Relaxed crystal structures

Ba3Zn6Si4TeO20 (C2/m), relaxed in r2SCAN:
{"group": "C2/m", "cell": {"a": 15.968, "b": 11.501, "c": 5.138, "beta": 107.25}, "sites": [["Ba", "2a", 0, 0, 0], ["Ba", "4i", 0.2873, 0, 0.2514], ["Zn", "4h", 0, 0.3443, 0.5], ["Zn", "8j", 0.1435, 0.2798, 0.1717], ["Si", "8j", 0.1498, 0.131, 0.6575], ["Te", "2b", 0, 0.5, 0], ["O", "4i", 0.1101, 0, 0.5346], ["O", "4i", 0.4298, 0, 0.6331], ["O", "8j", 0.0707, 0.3818, 0.8929], ["O", "8j", 0.09, 0.2258, 0.4488], ["O", "8j", 0.141, 0.1362, 0.9639], ["O", "8j", 0.2493, 0.3657, 0.3407]]}

Li2GeTeO6 (R3), relaxed in r2SCAN:
{"group": "R3", "cell": {"a": 5.011, "c": 14.325}, "sites": [["Li", "3a", 0, 0, 0.367], ["Li", "3a", 0, 0, 0.6322], ["Te", "3a", 0, 0, 0.1576], ["Ge", "3a", 0, 0, 0.8378], ["O", "9b", 0.327, 0.0327, 0.2381], ["O", "9b", 0.6813, 0.9728, 0.7556]]}

Li2GeTeO6 (R3), relaxed in r2SCAN:
{"group": "R3", "cell": {"a": 4.983, "c": 13.062}, "sites": [["Li", "3a", 0, 0, 0.283], ["Li", "3a", 0, 0, 0.7798], ["Te", "3a", 0, 0, -0.005], ["Ge", "3a", 0, 0, 0.4971], ["O", "9b", 0.2992, 0.3482, 0.0712], ["O", "9b", 0.0452, 0.3423, 0.57]]}

LiZnGa9TeO18 (P3), relaxed in r2SCAN:
{"group": "P3", "cell": {"a": 5.011, "c": 13.506}, "sites": [["Te", "1a", 0, 0, 0.349], ["Li", "1b", "1/3", "2/3", 0.3105], ["Zn", "1c", "2/3", "1/3", 0.481], ["Ga", "1a", 0, 0, 0.1363], ["Ga", "1a", 0, 0, 0.6471], ["Ga", "1a", 0, 0, 0.8555], ["Ga", "1b", "1/3", "2/3", 0.0205], ["Ga", "1b", "1/3", "2/3", 0.5279], ["Ga", "1b", "1/3", "2/3", 0.8102], ["Ga", "1c", "2/3", "1/3", 0.1888], ["Ga", "1c", "2/3", "1/3", 0.6879], ["Ga", "1c", "2/3", "1/3", 0.9763], ["O", "3d", 0.3669, 0.3384, 0.0849], ["O", "3d", 0.2999, 0.0145, 0.251], ["O", "3d", 0.038, 0.6916, 0.418], ["O", "3d", 0.9803, 0.3381, 0.5896], ["O", "3d", 0.6976, 0.0037, 0.7544], ["O", "3d", 0.6384, 0.669, 0.9197]]}

Mg3Ga8TeO18 (P3), relaxed in r2SCAN:
{"group": "P3", "cell": {"a": 5.04, "c": 13.562}, "sites": [["Te", "1a", 0, 0, 0.345], ["Mg", "1b", "1/3", "2/3", 0.3121], ["Mg", "1c", "2/3", "1/3", 0.4834], ["Mg", "1a", 0, 0, 0.1293], ["Ga", "1a", 0, 0, 0.6478], ["Ga", "1a", 0, 0, 0.8551], ["Ga", "1b", "1/3", "2/3", 0.0205], ["Ga", "1b", "1/3", "2/3", 0.5379], ["Ga", "1b", "1/3", "2/3", 0.812], ["Ga", "1c", "2/3", "1/3", 0.1771], ["Ga", "1c", "2/3", "1/3", 0.6904], ["Ga", "1c", "2/3", "1/3", 0.9759], ["O", "3d", 0.3803, 0.3523, 0.0805], ["O", "3d", 0.3062, 0.0161, 0.2521], ["O", "3d", 0.0361, 0.6916, 0.415], ["O", "3d", 0.9741, 0.3326, 0.5858], ["O", "3d", 0.6956, 0.0003, 0.7497], ["O", "3d", 0.6389, 0.6687, 0.9141]]}

NaSrAlTeO6 (F-43m), relaxed in r2SCAN:
{"group": "F-43m", "cell": {"a": 7.633}, "sites": [["Te", "4a", 0, 0, 0], ["Al", "4b", 0.5, 0.5, 0.5], ["Na", "4c", 0.25, 0.25, 0.25], ["Sr", "4d", 0.75, 0.75, 0.75], ["O", "24f", 0.25, 0, 0]]}

NaSrAlTeO6 (I-4), relaxed in r2SCAN:
{"group": "I-4", "cell": {"a": 5.367, "c": 7.69}, "sites": [["Te", "2a", 0, 0, 0], ["Al", "2b", 0, 0, 0.5], ["Na", "2c", 0, 0.5, 0.25], ["Sr", "2d", 0, 0.5, 0.75], ["O", "4e", 0, 0, 0.2491], ["O", "8g", 0.2196, 0.2809, 0.0046]]}

Mg3Zn4Ge4TeO18 (P3), relaxed in r2SCAN:
{"group": "P3", "cell": {"a": 5.015, "c": 13.862}, "sites": [["Te", "1c", "2/3", "1/3", 0.494], ["Mg", "1b", "1/3", "2/3", 0.5212], ["Mg", "1b", "1/3", "2/3", 0.3113], ["Mg", "1a", 0, 0, 0.6478], ["Zn", "1a", 0, 0, 0.3644], ["Zn", "1c", "2/3", "1/3", 0.7074], ["Zn", "1c", "2/3", "1/3", 0.9709], ["Zn", "1b", "1/3", "2/3", 0.0421], ["Ge", "1a", 0, 0, 0.1583], ["Ge", "1a", 0, 0, 0.8507], ["Ge", "1c", "2/3", "1/3", 0.1805], ["Ge", "1b", "1/3", "2/3", 0.8277], ["O", "3d", 0.3489, 0.3031, 0.0921], ["O", "3d", 0.3171, 0.0218, 0.2435], ["O", "3d", 1.0069, 0.6372, 0.4202], ["O", "3d", 0.9623, 0.3295, 0.5815], ["O", "3d", 0.682, 0.9686, 0.7611], ["O", "3d", 0.651, 0.6936, 0.9132]]}

Mg3Zn4Ge4TeO18 (P3), relaxed in PBEsol:
{"group": "P3", "cell": {"a": 5.03, "c": 13.859}, "sites": [["Te", "1c", "2/3", "1/3", 0.494], ["Mg", "1b", "1/3", "2/3", 0.5217], ["Mg", "1b", "1/3", "2/3", 0.3108], ["Mg", "1a", 0, 0, 0.6479], ["Zn", "1a", 0, 0, 0.3648], ["Zn", "1c", "2/3", "1/3", 0.7077], ["Zn", "1c", "2/3", "1/3", 0.9705], ["Zn", "1b", "1/3", "2/3", 0.0426], ["Ge", "1a", 0, 0, 0.1581], ["Ge", "1a", 0, 0, 0.8514], ["Ge", "1c", "2/3", "1/3", 0.1805], ["Ge", "1b", "1/3", "2/3", 0.8278], ["O", "3d", 0.3499, 0.3041, 0.0915], ["O", "3d", 0.3163, 0.0218, 0.2439], ["O", "3d", 0.0089, 0.639, 0.42], ["O", "3d", 0.9627, 0.3305, 0.5823], ["O", "3d", 0.6827, 0.9696, 0.761], ["O", "3d", 0.65, 0.6929, 0.9141]]}

MgZn6Ge4TeO18 (P3), relaxed in PBEsol:
{"group": "P3", "cell": {"a": 5.039, "c": 13.857}, "sites": [["Te", "1c", "2/3", "1/3", 0.494], ["Zn", "1b", "1/3", "2/3", 0.5297], ["Zn", "1b", "1/3", "2/3", 0.3084], ["Mg", "1a", 0, 0, 0.6502], ["Zn", "1a", 0, 0, 0.3675], ["Zn", "1c", "2/3", "1/3", 0.7089], ["Zn", "1c", "2/3", "1/3", 0.9714], ["Zn", "1b", "1/3", "2/3", 0.0444], ["Ge", "1a", 0, 0, 0.1593], ["Ge", "1a", 0, 0, 0.8534], ["Ge", "1c", "2/3", "1/3", 0.1818], ["Ge", "1b", "1/3", "2/3", 0.8296], ["O", "3d", 0.3499, 0.3043, 0.0932], ["O", "3d", 0.3164, 0.023, 0.2453], ["O", "3d", 0.0068, 0.64, 0.4209], ["O", "3d", 0.9577, 0.3259, 0.5848], ["O", "3d", 0.6827, 0.9696, 0.7631], ["O", "3d", 0.65, 0.6932, 0.9162]]}

Mg2Zn5Ge4TeO18 (P3), relaxed in PBEsol:
{"group": "P3", "cell": {"a": 5.035, "c": 13.858}, "sites": [["Te", "1c", "2/3", "1/3", 0.494], ["Mg", "1b", "1/3", "2/3", 0.519], ["Zn", "1b", "1/3", "2/3", 0.3039], ["Mg", "1a", 0, 0, 0.6468], ["Zn", "1a", 0, 0, 0.3661], ["Zn", "1c", "2/3", "1/3", 0.7063], ["Zn", "1c", "2/3", "1/3", 0.9688], ["Zn", "1b", "1/3", "2/3", 0.041], ["Ge", "1a", 0, 0, 0.1572], ["Ge", "1a", 0, 0, 0.8509], ["Ge", "1c", "2/3", "1/3", 0.1795], ["Ge", "1b", "1/3", "2/3", 0.8271], ["O", "3d", 0.3498, 0.3046, 0.0914], ["O", "3d", 0.3166, 0.0238, 0.2436], ["O", "3d", 0.0078, 0.64, 0.4201], ["O", "3d", 0.9641, 0.3328, 0.5826], ["O", "3d", 0.6831, 0.9701, 0.7611], ["O", "3d", 0.6499, 0.6934, 0.9142]]}

Mg2Zn5Ge4TeO18 (P3), relaxed in r2SCAN:
{"group": "P3", "cell": {"a": 5.02, "c": 13.871}, "sites": [["Te", "1c", "2/3", "1/3", 0.494], ["Mg", "1b", "1/3", "2/3", 0.5185], ["Zn", "1b", "1/3", "2/3", 0.3042], ["Mg", "1a", 0, 0, 0.6466], ["Zn", "1a", 0, 0, 0.3654], ["Zn", "1c", "2/3", "1/3", 0.7059], ["Zn", "1c", "2/3", "1/3", 0.969], ["Zn", "1b", "1/3", "2/3", 0.04], ["Ge", "1a", 0, 0, 0.157], ["Ge", "1a", 0, 0, 0.85], ["Ge", "1c", "2/3", "1/3", 0.179], ["Ge", "1b", "1/3", "2/3", 0.8267], ["O", "3d", 0.3488, 0.3038, 0.0916], ["O", "3d", 0.3175, 0.0247, 0.2427], ["O", "3d", 0.0055, 0.6383, 0.4203], ["O", "3d", 0.9636, 0.3317, 0.5817], ["O", "3d", 0.6823, 0.9691, 0.761], ["O", "3d", 0.6509, 0.694, 0.9129]]}
